Crystal record: Mn2Rh3Bi (P-3m1)

This crystal was modelled from Mn2Rh3Sb (P-3m1; itself a constructed crystal) by replacing Sb by Bi.

How was it computed?
Structure relaxed by PBEsol in the program VASP. Also run on that structure: the hybrid HSE06 (VASP). Relaxed separately: the machine-learned potential PET-OMat-S.

Computing times, on virtual CPUs of a shared Intel Xeon server
Method | k-points | One run
PBEsol (VASP) | 9×9×7 | not given
r2SCAN (GPAW) | 9×9×7 | 4.1 min on 8 CPUs
TM (VASP) | 9×9×7 | not given
HSE06 (VASP) | 8×8×6 | not given
PET-OMat-S | n/a | under 1 s on 1 CPU
PBEsol+DMFT (w2dynamics) | 12×12×8 | not given
One run is the wall time to compute the 6-atom cell from scratch, at fixed geometry with those k-points, plus any analysis of its bands, orbitals and charges, which differs between methods. HSE06 (VASP) takes its exact exchange from every second k-point along each axis. DMFT's k-points and times are for primitive cells, which can have fewer atoms, and one run covers its bands and all the iterations of its loop.

The formation energy's elemental references include antiferromagnetic fcc Mn. HSE06 tends to make a metal's bands too wide and its moments too large, so a GGA is often nearer to measurement. The density of states is a broadened average over interpolated bands, and can be 20% or more from the value at the Fermi level itself. Bulk Mn2Rh3Bi was computed with parallel spins. At its relaxed geometry under PBEsol, one antiparallel start ends within 15 meV per magnetic atom, so the true order is left open.

Where are the atoms?
The crystal is trigonal (P-3m1). Its primitive cell in POSCAR format:
Mn2Rh3Bi
1.0
-2.1865 3.7871 0
-2.1865 -3.7871 0
0 0 5.5116
Mn Rh Bi
2 3 1
Direct
0.3333 0.6667 0.1554
0.6667 0.3333 0.8446
0 0 0
0.3333 0.6667 0.6889
0.6667 0.3333 0.3111
0 0 0.5

What does the calculation predict?
Property | PBEsol | HSE06 | PET-OMat-S
Formation energy (eV/atom) | −0.039 | n/a | −0.102
Spin moment per atom (μB) | 1.54 | 1.69 | n/a
Volume per atom (Å³) | 15.21 | n/a | 15.94
Bulk modulus (GPa) | n/a | n/a | 148
Density of states at E_F (states/eV per atom) | 0.63 | 0.20 | n/a

It has no band gap in PBEsol, and the states at the Fermi level are mainly Rh d. It has none in HSE06 either. r2SCAN in the program GPAW disagrees on the formation energy, giving −0.314 eV/atom. Dynamical mean-field theory (PBEsol+DMFT in w2dynamics; U = 6 eV and J = 0.76 eV on Mn d; U = 4.5 eV and J = 0.67 eV on Rh d) describes the paramagnet at 600 K. Such results depend on U and J. The paramagnet is a bad metal, in which d electrons of Mn scatter too strongly to form quasiparticles, so it has no mass enhancement. It has unscreened d moments of up to 4.0 μB.

What is known of its stability?
At 0 K, PET-OMat-S finds no imaginary vibration in a supercell of 48 atoms.